Relaxed structures from a DFT study of C on Ga's site at the antiphase boundary on (110) in GaP (F-43m); after sliding sideways from the ideal structure

They can include metastable forms, forms that only their symmetry keeps from distorting, and reference structures, such as a clean host or a free molecule. Many lattices were held, and may come from another functional. Learned potentials proposed many of the starting structures, and made any amorphous part.

A periodic cell with the fault and a point defect at one site (1 C, 107 Ga and 108 P atoms, charge +1), relaxed in r2SCAN:
216
Lattice="0 10.9329 0 -11.5961 0 0 0 0 34.8195" pbc="T T T"
P -7.731 4.303 0.946
P -3.866 4.303 0.946
P -7.732 9.769 0.946
P -3.865 9.77 0.946
P 0 9.77 0.945
Ga -9.664 2.937 0.962
Ga -5.798 2.936 0.962
Ga -1.933 2.938 0.962
P 0 4.305 0.951
Ga -9.665 8.403 0.962
Ga -5.798 8.405 0.961
Ga -1.933 8.403 0.962
Ga -7.733 0.202 2.872
Ga -3.865 0.202 2.872
Ga -0.001 0.203 2.87
P -9.665 1.571 2.913
P -5.799 1.568 2.912
P -1.933 1.571 2.913
Ga -7.731 5.67 2.869
Ga -3.867 5.67 2.869
Ga -0.001 5.669 2.881
P -9.664 7.036 2.914
P -5.799 7.038 2.912
P -1.933 7.036 2.914
Ga -9.665 2.955 4.848
Ga -5.799 2.951 4.847
Ga -1.933 2.955 4.848
P -7.73 4.312 4.796
P -3.867 4.312 4.796
P -0.001 4.315 4.819
Ga -5.799 8.42 4.849
P -7.733 9.779 4.802
P -3.864 9.779 4.802
P -0.001 9.779 4.799
Ga -9.665 8.417 4.851
Ga -1.933 8.417 4.851
Ga -7.735 0.086 6.812
Ga -3.863 0.086 6.812
Ga -0.001 0.088 6.807
P -9.666 1.508 6.778
P -5.799 1.498 6.776
P -1.932 1.508 6.778
Ga -7.728 5.545 6.808
Ga -3.87 5.545 6.808
Ga -0.001 5.549 6.84
P -9.663 6.962 6.782
P -5.799 6.968 6.776
P -1.934 6.962 6.782
Ga -0.001 9.47 8.649
P -9.662 2.59 8.708
P -5.799 2.57 8.709
P -1.935 2.59 8.708
Ga -7.723 4.004 8.659
Ga -3.875 4.004 8.659
Ga -0.001 4.011 8.713
P -9.667 8.051 8.706
P -5.799 8.062 8.698
P -1.93 8.051 8.706
Ga -7.737 9.471 8.659
Ga -3.861 9.471 8.659
Ga -9.667 1.126 10.606
Ga -5.799 1.11 10.624
Ga -1.93 1.126 10.606
Ga -9.665 6.606 10.629
Ga -5.799 6.636 10.627
Ga -1.933 6.607 10.629
P -7.724 5.261 10.67
P -3.873 5.261 10.669
P -7.746 10.69 10.689
P -3.852 10.69 10.689
P -0.001 10.696 10.673
P -0.001 5.25 10.756
P -9.659 2.531 12.537
P -5.799 2.524 12.543
P -1.938 2.532 12.537
Ga -7.724 3.896 12.574
Ga -3.874 3.897 12.574
P -9.692 7.94 12.607
P -1.906 7.94 12.607
P -5.798 8.038 12.577
Ga -0.001 9.339 12.591
Ga -7.773 9.369 12.638
Ga -3.825 9.369 12.638
Ga 0 3.859 12.676
Ga -9.739 1.239 14.503
Ga -5.799 1.182 14.495
Ga -1.858 1.239 14.503
P -7.718 5.268 14.499
P -3.879 5.268 14.499
Ga -5.799 6.659 14.494
P 0 10.728 14.504
P -7.774 10.803 14.543
P -3.822 10.804 14.543
Ga -9.683 6.559 14.566
Ga -1.913 6.559 14.566
P 0 5.042 14.809
P -5.798 2.553 16.427
P -9.959 2.751 16.427
P -1.636 2.752 16.426
Ga -7.781 3.944 16.426
Ga -3.815 3.945 16.426
C 0 3.904 16.426
P -9.661 8.006 16.426
P -5.798 8.032 16.427
P -1.935 8.007 16.426
Ga -7.736 9.395 16.427
Ga -3.86 9.396 16.426
Ga 0 9.367 16.426
P 0 5.042 18.043
Ga -9.738 1.238 18.35
Ga -1.858 1.239 18.349
Ga -9.683 6.559 18.286
Ga -1.913 6.559 18.286
P 0 10.728 18.347
P -7.773 10.803 18.31
P -3.822 10.804 18.31
Ga -5.798 1.183 18.359
P -7.717 5.268 18.353
P -3.878 5.268 18.353
Ga -5.798 6.66 18.359
Ga 0 3.859 20.176
P -9.691 7.941 20.244
P -1.905 7.941 20.244
Ga -7.772 9.369 20.215
Ga -3.824 9.369 20.214
P -9.658 2.531 20.315
P -5.798 2.525 20.31
P -1.938 2.532 20.315
Ga -7.723 3.897 20.278
Ga -3.873 3.897 20.278
P -5.798 8.039 20.275
Ga 0 9.339 20.261
P 0 5.25 22.096
Ga -9.666 1.126 22.246
Ga -5.798 1.111 22.229
Ga -1.929 1.126 22.246
P -7.724 5.261 22.182
P -3.872 5.261 22.183
Ga -9.664 6.607 22.222
Ga -5.798 6.636 22.226
Ga -1.931 6.607 22.222
P -7.745 10.691 22.164
P -3.851 10.691 22.163
P 0 10.697 22.178
P -9.662 2.591 24.144
P -5.798 2.572 24.143
P -1.934 2.591 24.144
Ga 0 4.012 24.14
P -9.666 8.052 24.146
P -1.929 8.052 24.146
Ga -7.722 4.005 24.193
Ga -3.873 4.005 24.193
P -5.798 8.063 24.154
Ga -7.736 9.472 24.193
Ga -3.859 9.472 24.193
Ga 0.001 9.471 24.203
Ga -7.733 0.087 26.04
Ga -3.861 0.087 26.04
Ga 0 0.089 26.045
Ga -7.727 5.547 26.044
Ga -3.868 5.547 26.044
Ga 0.001 5.55 26.013
P -9.665 1.509 26.074
P -5.797 1.5 26.076
P -1.93 1.509 26.074
P -9.662 6.963 26.07
P -5.797 6.969 26.076
P -1.932 6.963 26.07
Ga -9.663 2.957 28.004
Ga -5.797 2.953 28.006
Ga -1.932 2.957 28.005
P 0.001 4.317 28.034
Ga -9.664 8.418 28.001
Ga -5.797 8.421 28.004
Ga -1.931 8.418 28.002
P -7.729 4.314 28.056
P -3.866 4.314 28.056
P -7.732 9.78 28.05
P -3.863 9.78 28.05
P 0.001 9.78 28.053
P -9.664 1.572 29.939
P -5.798 1.569 29.94
P -1.932 1.572 29.939
P -9.663 7.037 29.939
P -5.798 7.04 29.941
P -1.932 7.037 29.939
Ga -7.732 0.203 29.981
Ga -3.864 0.204 29.981
Ga 0 0.203 29.983
Ga -7.73 5.672 29.983
Ga -3.866 5.672 29.984
Ga 0 5.67 29.972
Ga -9.664 2.938 31.891
Ga -5.798 2.937 31.891
Ga -1.932 2.938 31.891
P -7.731 4.304 31.907
P -3.866 4.304 31.907
P 0 4.305 31.902
Ga -9.664 8.403 31.891
Ga -5.798 8.406 31.892
Ga -1.932 8.403 31.891
P -7.732 9.771 31.906
P -3.864 9.77 31.906
P 0 9.77 31.907
Ga -7.732 0.204 33.837
Ga -3.865 0.204 33.836
Ga 0 0.204 33.836
P -9.664 1.573 33.836
P -5.799 1.571 33.836
P -1.932 1.573 33.836
Ga -7.731 5.67 33.836
Ga -3.866 5.67 33.836
Ga 0 5.669 33.836
P -9.664 7.037 33.836
P -5.799 7.039 33.836
P -1.933 7.037 33.836
